Relaxed structures from a DFT study of interstitial Ta in SiC (P63mc)

They can include metastable forms and reference structures, such as a clean host or a free molecule. Learned potentials proposed many of the starting structures, and made any amorphous part.

A periodic cell (C48Si48Ta, charge +4, atomic moments summing to 0.6 μB), relaxed in r2SCAN:
97
Lattice="0 0 10.0772 9.2335 5.3309 0 0 10.6619 0" pbc="T T T"
C 1.54 7.862 1.83
C 7.588 8.047 1.83
C 4.746 13.391 1.808
C 1.523 2.649 1.863
C 3.087 5.3 1.881
C 6.174 5.337 1.88
C 4.598 7.989 1.88
C 3.065 10.64 1.863
C 9.228 10.632 1.88
C 0.015 10.659 1.886
C 6.144 10.669 1.88
C 7.719 13.323 1.88
Si 3.251 12.528 2.062
Si 9.037 7.186 2.337
Si 1.518 9.548 2.337
Si 1.54 4.458 2.523
Si 4.639 4.467 2.513
Si 3.099 7.061 2.514
Si 6.112 7.097 2.513
Si 4.64 9.749 2.522
Si 7.674 9.799 2.514
Si 6.197 12.429 2.513
Si 9.213 12.39 2.513
Si 7.678 15.083 2.524
Ta 1.689 11.626 3.527
C 4.62 4.434 4.401
C 1.542 4.478 4.412
C 0 7.103 4.399
C 3.09 7.099 4.401
C 6.16 7.094 4.4
C 9.196 7.115 4.423
C 1.536 9.721 4.424
C 4.659 9.741 4.412
C 7.702 9.772 4.401
C 6.159 12.429 4.401
C 7.675 15.082 4.408
C 3.134 12.46 4.559
Si 3.101 5.337 5.045
Si 6.151 5.329 5.043
Si 1.545 7.927 5.05
Si 4.631 7.961 5.045
Si 7.647 8.019 5.05
Si 6.182 10.662 5.045
Si 9.219 10.675 5.045
Si 7.7 13.307 5.043
Si 4.697 13.363 5.089
Si 9.131 15.922 5.131
Si 1.504 2.836 5.188
Si 3.217 10.53 5.188
C 0.001 5.327 6.919
C 3.091 5.324 6.919
C 6.165 5.33 6.917
C 1.549 7.984 6.922
C 4.624 7.982 6.919
C 7.699 7.994 6.922
C 6.166 10.659 6.919
C 7.709 13.319 6.917
C 1.539 2.675 6.99
C 3.096 10.639 6.989
C 0.003 10.652 6.955
C 4.641 13.33 6.95
Si 1.547 6.195 7.546
Si 6.149 8.886 7.546
Si 3.11 3.568 7.569
Si 4.629 6.21 7.558
Si 7.684 6.223 7.56
Si 3.092 8.838 7.572
Si 0.008 8.856 7.56
Si 9.21 8.902 7.572
Si 1.542 11.54 7.557
Si 7.703 11.547 7.558
Si 4.655 11.553 7.569
Si 6.192 14.225 7.55
C 1.546 6.186 9.431
C 4.626 6.21 9.45
C 6.14 8.891 9.431
C 1.544 11.542 9.438
C 7.701 11.546 9.45
C 6.203 14.232 9.426
C 3.096 3.548 9.452
C 7.701 6.223 9.45
C 0.017 8.872 9.45
C 3.08 8.859 9.452
C 9.222 8.883 9.452
C 4.63 11.552 9.452
Si 1.533 2.665 9.998
Si 1.543 7.946 10.016
Si 7.662 8.009 10.016
Si 3.084 10.64 9.998
Si 0.003 10.652 10.025
Si 4.68 13.352 9.984
Si -0.001 5.326 10.066
Si 3.089 5.325 10.065
Si 6.165 5.332 10.065
Si 4.622 7.981 10.066
Si 6.166 10.658 10.065
Si 7.71 13.317 10.065

A periodic cell (C48Si48Ta, atomic moments summing to 0.4 μB), relaxed in r2SCAN:
97
Lattice="0 0 10.0772 9.2335 5.3309 0 0 10.6619 0" pbc="T T T"
Si 3.074 5.32 0.002
Si 6.153 5.331 0.008
Si 4.601 7.986 0.005
Si 6.146 10.661 0.002
Si 9.218 10.651 0.005
Si 7.695 13.322 0.008
C 1.449 2.725 1.849
C 3.086 10.55 1.85
C 4.734 13.393 1.831
C 3.074 5.306 1.894
C 6.157 5.332 1.895
C 1.52 7.873 1.851
C 4.596 7.974 1.893
C 7.58 8.038 1.851
C 6.134 10.669 1.893
C 9.206 10.652 1.893
Si 3.183 12.498 1.852
C 7.698 13.324 1.895
C 9.226 15.986 1.9
Si 4.622 4.446 2.531
Si 1.514 4.451 2.528
Si 3.079 7.068 2.526
Si 6.108 7.094 2.526
Si 9.038 7.202 2.463
Si 1.525 9.556 2.46
Si 4.613 9.745 2.528
Si 7.662 9.792 2.526
Si 6.163 12.44 2.531
Si 9.2 12.402 2.526
Si 7.682 15.095 2.534
Ta 1.7 0.981 3.421
C 4.611 4.435 4.419
C 1.524 4.468 4.417
C 3.07 7.093 4.417
C 6.136 7.101 4.418
C 4.633 9.746 4.417
C 7.678 9.773 4.417
C 6.148 12.436 4.419
C 9.22 12.424 4.418
C 7.656 15.081 4.42
C 9.131 7.106 4.472
C 1.487 9.685 4.471
C 3.125 1.804 4.702
Si 3.079 5.323 5.041
Si 6.137 5.329 5.042
Si 4.604 7.977 5.044
Si 6.151 10.664 5.041
Si 9.212 10.658 5.045
Si 7.685 13.31 5.043
Si 1.56 2.759 5.129
Si 1.53 7.958 5.062
Si 7.658 8.005 5.062
Si 3.171 10.631 5.128
Si 4.637 13.337 5.105
Si 9.151 15.944 5.095
C 3.073 5.323 6.921
C 6.151 5.331 6.927
C 1.53 7.969 6.943
C 4.604 7.982 6.928
C 7.667 7.999 6.943
C 6.148 10.659 6.921
C 9.216 10.655 6.928
C 7.694 13.32 6.927
C 1.509 2.679 6.984
C 3.077 10.626 6.984
C 4.64 13.339 6.977
C 9.218 15.982 6.951
Si 3.083 3.559 7.564
Si 1.53 6.194 7.56
Si 4.61 6.209 7.562
Si 7.678 6.223 7.567
Si 3.07 8.85 7.578
Si 6.131 8.886 7.56
Si 9.2 8.892 7.577
Si 1.528 11.542 7.56
Si 4.626 11.549 7.564
Si 7.685 11.546 7.562
Si 6.174 14.224 7.569
Si 9.231 14.197 7.568
C 3.081 3.567 9.438
C 1.53 6.19 9.449
C 6.128 8.889 9.449
C 1.519 11.537 9.44
C 4.631 11.543 9.439
C 6.187 14.231 9.441
C 4.612 6.211 9.459
C 7.687 6.222 9.461
C 0 8.874 9.461
C 3.067 8.858 9.454
C 9.207 8.886 9.454
C 7.687 11.547 9.459
Si 1.538 2.658 10.048
Si 1.532 7.96 10.048
Si 7.661 8.006 10.048
Si 3.072 10.661 10.048
Si 4.641 13.34 10.017
Si 9.229 15.988 10.073

A periodic cell (C48Si48Ta, charge -1), relaxed in r2SCAN:
97
Lattice="0 0 10.0772 9.2335 5.3309 0 0 10.6619 0" pbc="T T T"
Si 1.531 2.648 0.001
Si 4.672 7.939 0.003
Si 1.546 7.98 0.002
Si 4.616 13.3 0.004
Si 7.694 13.299 0.004
Si 6.163 6.976 1.738
C 6.16 5.166 1.845
C 0.103 5.386 1.845
C 2.975 10.722 1.842
C 1.559 2.665 1.887
C 3.099 5.321 1.893
C 1.52 7.993 1.887
C 7.851 8.046 1.876
C 4.469 8.059 1.885
C 6.161 10.622 1.901
C 4.618 13.294 1.891
C 7.694 13.293 1.89
C 9.213 15.976 1.89
Si 7.895 9.836 2.446
Si 0.034 1.767 2.527
Si 3.069 1.793 2.515
Si 1.573 4.428 2.518
Si 4.622 4.405 2.526
Si 0.007 7.123 2.516
Si 3.043 7.105 2.531
Si 1.502 9.758 2.516
Si 4.396 9.843 2.487
Si 6.154 12.406 2.523
Si 7.687 15.063 2.527
Ta 6.154 8.624 3.408
C 0.035 1.73 4.416
C 1.539 4.416 4.41
C 4.615 4.413 4.418
C -0.001 7.086 4.413
C 3.03 7.065 4.421
C 1.523 9.748 4.41
C 4.544 9.81 4.449
C 3.07 12.418 4.415
C 6.151 12.441 4.411
C 7.689 15.069 4.419
C 7.733 9.814 4.456
C 6.125 7.007 4.696
Si 1.547 2.648 5.042
Si 3.076 5.295 5.035
Si 1.524 7.978 5.043
Si 4.606 13.305 5.037
Si 7.698 13.303 5.037
Si 9.226 15.952 5.035
Si 0.018 5.317 5.053
Si 6.154 5.271 5.101
Si 4.537 7.885 5.127
Si 7.767 7.888 5.111
Si 3.047 10.645 5.056
Si 6.151 10.709 5.073
C 1.54 2.647 6.925
C 0.01 5.312 6.936
C 3.074 5.298 6.913
C 1.532 7.977 6.927
C 3.057 10.647 6.939
C 6.149 10.645 6.931
C 4.612 13.294 6.923
C 7.696 13.293 6.923
C 9.232 15.96 6.912
C 6.153 5.265 6.971
C 4.585 7.983 6.978
C 7.718 7.975 6.97
Si 0.017 3.538 7.58
Si 3.08 3.528 7.56
Si 1.551 6.201 7.556
Si 4.609 6.176 7.557
Si 7.7 6.173 7.558
Si 3.056 8.874 7.586
Si 6.151 8.868 7.553
Si 1.521 11.534 7.558
Si 4.603 11.525 7.563
Si 7.701 11.524 7.56
Si 6.155 14.162 7.574
Si 9.229 14.19 7.561
C 1.556 6.207 9.443
C 4.591 6.166 9.417
C 7.721 6.166 9.419
C 6.157 8.898 9.42
C 1.522 11.537 9.444
C 6.157 14.158 9.442
C 0.002 3.534 9.454
C 3.079 3.528 9.455
C 0.001 8.857 9.455
C 3.077 8.866 9.46
C 4.611 11.526 9.457
C 7.7 11.525 9.455
Si 0.02 5.316 10.042
Si 6.155 5.304 10.029
Si 3.055 10.647 10.046
Si 3.083 5.307 10.073
Si 7.646 7.942 10.073
Si 6.155 10.634 10.075
Si 9.228 15.966 10.073

A periodic cell (C92Si92Ta, charge +3), relaxed in r2SCAN:
185
Lattice="1.5389 7.9964 10.0772 10.7724 7.9964 0 -9.2335 10.6619 0" pbc="T T T"
Si -3.083 5.333 0.004
Si -4.616 7.995 0.002
Si -1.546 7.991 0.005
Si 1.53 7.985 0.017
Si 4.616 7.986 0.013
Si 3.072 10.649 0.021
Si -0.009 10.651 0.015
Si 6.146 10.655 0.008
Si -1.534 13.326 0.008
Si 1.534 13.315 0.015
Si 4.623 13.318 0.016
Si -0.007 15.994 0.007
C 1.49 2.662 1.83
C -6.186 10.623 1.831
C 9.135 10.709 1.842
C -4.486 13.402 1.782
C -0.01 5.324 1.889
C 3.072 5.315 1.889
C -4.632 7.999 1.895
C -1.552 7.992 1.892
C 1.529 7.984 1.899
C 4.612 7.985 1.897
C 7.693 7.998 1.89
C -0.014 10.65 1.897
C 3.063 10.65 1.9
C -3.096 10.663 1.893
C 6.131 10.655 1.892
Si -6.009 12.525 1.889
C -1.529 13.324 1.894
C 1.532 13.302 1.897
C 4.614 13.307 1.897
C 7.676 13.334 1.89
C 3.07 15.884 1.85
C -3.069 16 1.886
C 0.002 15.99 1.895
C 1.53 18.653 1.881
Si 10.585 9.833 2.383
Si 3.033 17.577 2.389
Si -1.565 4.479 2.52
Si 1.529 4.462 2.525
Si -3.087 7.109 2.522
Si -0.012 7.109 2.524
Si 3.07 7.105 2.524
Si 6.152 7.107 2.522
Si -4.608 9.759 2.531
Si -1.546 9.764 2.526
Si 1.527 9.762 2.528
Si 4.598 9.763 2.526
Si 7.641 9.766 2.52
Si -3.049 12.434 2.521
Si -0.003 12.421 2.527
Si 3.073 12.422 2.529
Si 6.148 12.427 2.526
Si -4.603 15.132 2.515
Si -1.541 15.099 2.524
Si 1.508 15.057 2.525
Si 4.635 15.062 2.527
Si -0.028 17.754 2.531
Ta 3.36 19.706 3.486
C 1.527 4.47 4.425
C -0.012 7.113 4.415
C 3.073 7.107 4.415
C -4.6 9.752 4.431
C -1.543 9.773 4.417
C 1.533 9.769 4.418
C 4.613 9.769 4.416
C 7.692 9.767 4.409
C -3.089 12.435 4.416
C -0.006 12.435 4.418
C 3.073 12.434 4.418
C 6.153 12.435 4.416
C 9.228 12.441 4.41
C -4.624 15.095 4.413
C -1.544 15.097 4.415
C 1.534 15.102 4.413
C 4.618 15.097 4.416
C 7.694 15.099 4.413
C -3.085 17.764 4.414
C -0.022 17.755 4.42
C 3.059 17.752 4.436
C 1.517 20.427 4.428
C -6.123 12.459 4.713
Si -1.547 8 5.043
Si 1.531 7.996 5.036
Si 4.612 7.996 5.034
Si -0.002 10.658 5.039
Si 3.072 10.657 5.034
Si 6.146 10.662 5.035
Si 9.199 10.681 5.042
Si -1.535 13.327 5.046
Si 1.535 13.317 5.042
Si 4.612 13.314 5.041
Si 7.684 13.329 5.038
Si -6.149 16.009 5.046
Si -3.073 15.992 5.043
Si -1.558 18.653 5.043
Si -0.026 5.357 5.051
Si -3.061 10.66 5.053
Si -4.553 13.362 5.122
Si 3.078 15.946 5.054
Si -0.011 15.974 5.05
Si 6.165 15.959 5.056
Si 1.46 18.611 5.123
Si 4.721 18.536 5.225
Si 3.024 21.475 5.218
C 1.53 7.991 6.921
C -3.084 10.66 6.934
C -0.009 10.661 6.925
C 3.072 10.661 6.921
C 6.16 10.662 6.92
C -1.542 13.329 6.931
C 1.536 13.33 6.924
C 4.615 13.329 6.924
C 7.695 13.333 6.918
C 10.764 13.328 6.935
C -6.159 15.984 6.93
C -3.076 15.989 6.927
C -0.002 15.99 6.933
C 3.078 15.993 6.934
C 6.153 15.986 6.939
C 9.227 15.995 6.929
C -4.62 18.653 6.92
C -1.537 18.655 6.925
C 0.011 21.319 6.92
C -4.594 13.335 6.984
C 4.622 18.63 7.031
C 1.533 18.652 6.966
C 3.058 21.338 7.024
Si -0.007 8.885 7.548
Si 3.069 8.881 7.526
Si 1.529 11.554 7.536
Si 4.614 11.553 7.531
Si 7.705 11.562 7.528
Si -4.614 16.874 7.542
Si -3.078 19.543 7.533
Si -1.545 11.554 7.554
Si -3.061 14.224 7.59
Si -0.002 14.211 7.562
Si 3.075 14.206 7.56
Si 6.156 14.207 7.562
Si 9.228 14.224 7.561
Si 4.619 16.84 7.614
Si -7.7 16.881 7.554
Si -1.541 16.879 7.562
Si 1.533 16.862 7.583
Si 7.693 16.878 7.568
Si -0.015 19.549 7.577
Si 3.066 19.537 7.606
Si 6.177 19.55 7.607
Si 1.51 22.233 7.607
Si 4.634 22.218 7.594
C 3.065 8.878 9.422
C -1.563 11.557 9.443
C 1.521 11.557 9.43
C 4.622 11.553 9.427
C -4.62 16.864 9.434
C 10.765 16.885 9.449
C -3.072 19.548 9.428
C -1.495 22.234 9.405
C -3.077 14.219 9.474
C -0.006 14.213 9.456
C 3.074 14.21 9.454
C 6.156 14.209 9.456
C 9.237 14.222 9.454
C -1.544 16.881 9.456
C 1.535 16.872 9.467
C 4.611 16.863 9.486
C 7.688 16.878 9.46
C -0.005 19.547 9.464
C 3.07 19.536 9.478
C 6.15 19.541 9.48
C 1.537 22.214 9.481
C 4.618 22.191 9.465
C 3.077 24.869 9.453
Si 1.529 7.992 10.033
Si -0.031 10.676 10.022
Si 3.06 10.665 9.985
Si -4.624 18.643 9.989
Si -3.017 21.358 9.962
Si 4.615 23.959 10.034
Si 1.532 13.331 10.07
Si 4.615 13.328 10.069
Si 7.702 13.336 10.07
Si 9.226 15.993 10.075
Si -1.541 18.654 10.074

A periodic cell (C92Si92Ta, charge +1), relaxed in r2SCAN:
185
Lattice="1.5389 7.9964 10.0772 10.7724 7.9964 0 -9.2335 10.6619 0" pbc="T T T"
Si -3.081 5.332 0.004
Si -0.006 5.329 -0.001
Si -4.618 7.996 0.002
Si -1.545 7.991 0.008
Si 1.534 7.984 0.017
Si 4.615 7.99 0.011
Si 7.69 7.998 0.001
Si -3.078 10.662 0.001
Si -0.005 10.653 0.011
Si 3.073 10.652 0.013
Si 6.147 10.657 0.005
Si -1.534 13.329 0.007
Si 1.536 13.318 0.008
Si 4.621 13.319 0.008
Si -0.003 15.992 0.008
C 1.527 2.704 1.809
C -6.129 10.633 1.81
C 9.142 10.715 1.845
C -4.485 13.402 1.81
C -0.007 5.329 1.892
C 3.087 5.333 1.89
C -4.625 7.998 1.893
C -1.548 7.992 1.895
C 1.533 7.987 1.9
C 4.617 7.993 1.896
C 7.692 8 1.892
C -3.073 10.664 1.893
C -0.004 10.65 1.896
C 3.068 10.653 1.897
C 6.136 10.656 1.892
C -1.521 13.326 1.893
C 1.536 13.304 1.894
C 4.619 13.308 1.893
C 7.68 13.336 1.891
C 3.078 15.886 1.85
C -3.062 16.006 1.888
C 0.003 15.989 1.897
C 1.517 18.645 1.88
Si -6 12.53 2.037
Si 10.585 9.843 2.431
Si 3.045 17.571 2.435
Si -1.56 4.478 2.527
Si 1.545 4.46 2.515
Si -3.087 7.111 2.525
Si -0.008 7.108 2.526
Si 3.077 7.11 2.526
Si 6.156 7.112 2.525
Si -4.602 9.773 2.52
Si -1.539 9.766 2.526
Si 1.532 9.764 2.527
Si 4.602 9.768 2.526
Si 7.651 9.77 2.529
Si -3.038 12.435 2.527
Si 0.003 12.423 2.527
Si 3.076 12.425 2.527
Si 6.151 12.429 2.526
Si -4.595 15.139 2.525
Si -1.535 15.101 2.525
Si 1.516 15.062 2.531
Si 4.637 15.066 2.529
Si -0.018 17.759 2.535
Ta 3.208 19.62 3.409
C 1.531 4.461 4.41
C -0.011 7.107 4.418
C 3.073 7.106 4.417
C -4.606 9.757 4.414
C -1.545 9.769 4.418
C 1.532 9.767 4.418
C 4.608 9.77 4.417
C 7.68 9.774 4.418
C -3.077 12.441 4.416
C -0.003 12.429 4.419
C 3.074 12.432 4.418
C 6.151 12.434 4.417
C 9.221 12.442 4.417
C -4.61 15.101 4.415
C -1.543 15.094 4.416
C 1.533 15.087 4.422
C 4.614 15.092 4.419
C 7.688 15.102 4.416
C -0.037 17.746 4.423
C -3.087 17.767 4.416
C 3.029 17.7 4.502
C 1.457 20.427 4.496
C -6.113 12.461 4.7
Si -0.015 5.338 5.044
Si -1.548 7.995 5.042
Si 1.531 7.991 5.037
Si 4.609 7.994 5.036
Si -3.076 10.663 5.043
Si -0.006 10.654 5.039
Si 3.069 10.656 5.037
Si 6.142 10.66 5.038
Si -1.537 13.322 5.043
Si 1.533 13.313 5.044
Si 4.612 13.317 5.041
Si 7.684 13.331 5.04
Si -6.15 15.994 5.038
Si -3.074 15.991 5.04
Si -0.01 15.97 5.049
Si 6.153 15.979 5.048
Si -1.56 18.657 5.043
Si 9.203 10.674 5.064
Si -4.589 13.34 5.102
Si 3.073 15.956 5.073
Si 1.448 18.604 5.126
Si 3.094 21.414 5.144
Si 4.703 18.626 5.15
C 1.53 7.989 6.923
C -3.087 10.661 6.93
C -0.01 10.657 6.924
C 3.071 10.659 6.922
C 6.153 10.663 6.922
C -1.54 13.327 6.93
C 1.536 13.323 6.928
C 4.613 13.327 6.926
C 7.69 13.333 6.924
C 10.764 13.325 6.931
C -6.159 15.983 6.925
C -3.073 15.989 6.926
C -0.002 15.986 6.936
C 6.149 15.988 6.935
C 9.225 15.992 6.929
C -4.62 18.653 6.922
C -1.539 18.655 6.927
C -0.011 21.326 6.943
C -4.594 13.336 6.976
C 3.073 15.973 6.954
C 1.524 18.647 6.978
C 4.617 18.628 7
C 3.054 21.336 6.994
Si 3.07 8.879 7.537
Si 1.527 11.55 7.542
Si 4.613 11.552 7.538
Si 7.694 11.561 7.546
Si -4.615 16.871 7.542
Si -3.077 19.544 7.539
Si -0.008 8.881 7.551
Si -1.548 11.551 7.551
Si -3.067 14.22 7.582
Si -0.002 14.209 7.563
Si 3.073 14.2 7.571
Si 6.153 14.212 7.561
Si 9.229 14.219 7.559
Si -7.699 16.876 7.552
Si -1.54 16.879 7.562
Si 1.535 16.861 7.586
Si 4.612 16.854 7.597
Si 7.688 16.88 7.562
Si 3.071 19.54 7.585
Si 6.161 19.548 7.586
Si -0.015 19.552 7.58
Si 1.517 22.221 7.59
Si 4.625 22.208 7.575
C 3.069 8.88 9.426
C -1.559 11.555 9.442
C 1.523 11.556 9.429
C 4.623 11.556 9.427
C -4.617 16.866 9.429
C 10.767 16.883 9.449
C -3.069 19.549 9.427
C -1.509 22.233 9.425
C -3.075 14.219 9.47
C -0.004 14.213 9.458
C 3.076 14.205 9.463
C 6.157 14.214 9.456
C 9.238 14.221 9.455
C -1.541 16.882 9.458
C 1.535 16.87 9.472
C 4.612 16.865 9.48
C 7.69 16.879 9.457
C -0.003 19.548 9.468
C 3.072 19.538 9.471
C 6.151 19.54 9.471
C 1.538 22.214 9.475
C 4.618 22.194 9.457
C 3.078 24.87 9.45
Si -0.023 10.674 10.03
Si 3.067 10.666 10.014
Si -4.618 18.647 10.015
Si -3.035 21.349 9.991
Si 4.618 23.964 10.037
Si 1.536 7.994 10.052
Si 4.62 13.326 10.075
Si 7.702 13.337 10.075

A periodic cell (C92Si92Ta, charge -1), relaxed in r2SCAN:
185
Lattice="1.5389 7.9964 10.0772 10.7724 7.9964 0 -9.2335 10.6619 0" pbc="T T T"
Si 1.536 2.662 0.029
Si -0.004 5.327 0.013
Si 3.079 5.329 0.014
Si 6.162 5.341 0
Si -4.616 7.999 0.006
Si -1.539 7.995 0.003
Si 1.536 7.99 0.003
Si 4.611 7.996 0.001
Si 7.691 7.998 0.004
Si -6.157 10.664 0.026
Si -3.074 10.664 0.006
Si 0.003 15.989 0.002
Si 1.538 18.656 0.022
C 9.106 10.736 1.81
C -4.487 13.403 1.814
C 3.078 15.844 1.808
C 1.538 2.701 1.922
C -0.009 5.34 1.9
C 3.086 5.341 1.9
C -4.62 7.992 1.893
C -1.545 7.995 1.891
C 1.535 7.993 1.892
C 4.612 7.999 1.89
C 7.688 8.003 1.891
C -6.126 10.648 1.918
C -0.001 10.649 1.884
C -3.067 10.661 1.893
C 3.066 10.651 1.881
C 6.125 10.659 1.878
C -1.508 13.328 1.881
C 1.539 13.293 1.874
C 4.619 13.296 1.877
C 7.673 13.343 1.884
C -3.054 16.017 1.886
C 0.002 15.982 1.89
C 1.508 18.639 1.917
Si -1.57 4.484 2.525
Si 1.539 4.457 2.547
Si -3.088 7.115 2.522
Si -0.006 7.112 2.526
Si 3.077 7.113 2.526
Si 6.158 7.123 2.525
Si -4.608 9.769 2.543
Si -1.538 9.768 2.521
Si 1.533 9.767 2.519
Si 4.598 9.771 2.519
Si 7.643 9.778 2.523
Si 10.532 9.91 2.489
Si -3.023 12.441 2.521
Si 0.011 12.419 2.516
Si 3.077 12.42 2.517
Si 6.15 12.427 2.519
Si -5.913 12.574 2.486
Si 1.519 15.049 2.519
Si -4.583 15.149 2.526
Si -1.529 15.104 2.522
Si 4.635 15.054 2.521
Si 3.067 17.491 2.489
Si -0.012 17.762 2.544
Ta 3.077 19.546 3.457
C 1.539 4.462 4.428
C -0.007 7.112 4.419
C 3.077 7.111 4.419
C -4.608 9.764 4.422
C -1.541 9.768 4.415
C 1.531 9.765 4.416
C 4.596 9.77 4.415
C 7.648 9.788 4.415
C -3.027 12.449 4.411
C 0.01 12.415 4.412
C 3.078 12.418 4.415
C 6.152 12.425 4.415
C 9.197 12.474 4.415
C -5.957 12.551 4.392
C 1.528 15.047 4.414
C -4.577 15.142 4.416
C -1.529 15.105 4.415
C 4.624 15.051 4.414
C 7.682 15.114 4.414
C 3.064 17.539 4.394
C -3.074 17.789 4.418
C -0.016 17.76 4.425
C 1.338 20.541 4.391
Si -0.011 5.33 5.037
Si -1.548 7.996 5.037
Si 1.535 7.992 5.041
Si 4.613 7.997 5.042
Si -0.006 10.649 5.04
Si 3.065 10.649 5.043
Si -3.08 10.668 5.031
Si 6.128 10.657 5.044
Si -1.51 13.329 5.035
Si 1.536 13.294 5.042
Si 4.619 13.298 5.043
Si 7.674 13.347 5.038
Si -4.545 13.365 5.049
Si -6.145 15.992 5.038
Si -3.055 16.017 5.04
Si 0.012 15.985 5.038
Si 6.14 15.989 5.037
Si -1.537 18.673 5.039
Si 9.169 10.701 5.053
Si 3.075 15.912 5.056
Si 1.528 18.65 5.063
Si 4.624 18.655 5.063
Si 3.077 21.333 5.06
C 1.537 7.994 6.932
C -3.081 10.662 6.917
C -0.005 10.656 6.931
C 3.071 10.653 6.935
C 6.146 10.663 6.935
C -4.585 13.341 6.935
C -1.529 13.333 6.924
C 1.54 13.312 6.933
C 4.612 13.315 6.934
C 7.684 13.337 6.926
C 10.766 13.331 6.926
C -6.148 15.993 6.928
C -3.065 16.002 6.931
C 0.005 15.986 6.929
C 3.076 15.957 6.947
C 6.148 15.987 6.927
C 9.227 15.993 6.927
C -4.619 18.66 6.933
C -1.54 18.664 6.929
C 1.532 18.653 6.934
C 4.618 18.652 6.932
C -0.022 21.34 6.94
C 3.075 21.326 6.927
Si -1.549 11.556 7.541
Si 3.075 19.543 7.519
Si 6.157 19.552 7.543
Si 1.532 22.215 7.548
Si 4.628 22.202 7.533
Si -0.005 8.879 7.559
Si 3.075 8.88 7.573
Si 1.536 11.543 7.564
Si 4.608 11.545 7.567
Si 7.688 11.564 7.558
Si -3.063 14.227 7.566
Si 0.007 14.212 7.56
Si 3.076 14.196 7.577
Si 6.147 14.214 7.561
Si 9.229 14.217 7.556
Si -7.696 16.877 7.555
Si -4.609 16.883 7.558
Si -1.529 16.887 7.559
Si 1.543 16.871 7.554
Si 4.609 16.87 7.553
Si 7.686 16.882 7.552
Si -3.078 19.546 7.561
Si -0.005 19.556 7.553
C -1.566 11.563 9.425
C 7.69 16.88 9.449
C 3.073 19.537 9.434
C 6.148 19.541 9.44
C -1.521 22.23 9.437
C 1.546 22.212 9.446
C 4.619 22.184 9.419
C 3.076 8.883 9.474
C 1.534 11.547 9.46
C 4.615 11.548 9.462
C -3.077 14.222 9.457
C 0 14.213 9.457
C 3.076 14.204 9.47
C 6.154 14.215 9.458
C 9.238 14.22 9.452
C -4.616 16.881 9.455
C -1.537 16.884 9.456
C 1.538 16.875 9.453
C 4.612 16.875 9.452
C 10.769 16.882 9.455
C -3.076 19.549 9.458
C 0 19.548 9.452
C 3.08 24.874 9.452
Si -0.035 10.679 10.028
Si -3.048 21.343 10.032
Si 4.618 23.95 10.023
Si -1.546 13.333 10.074
Si 1.539 18.653 10.07
Si 4.607 18.654 10.066
Si 7.68 18.658 10.066
Si 0.011 21.327 10.07
Si 3.079 21.307 10.059
Si 6.156 21.312 10.064
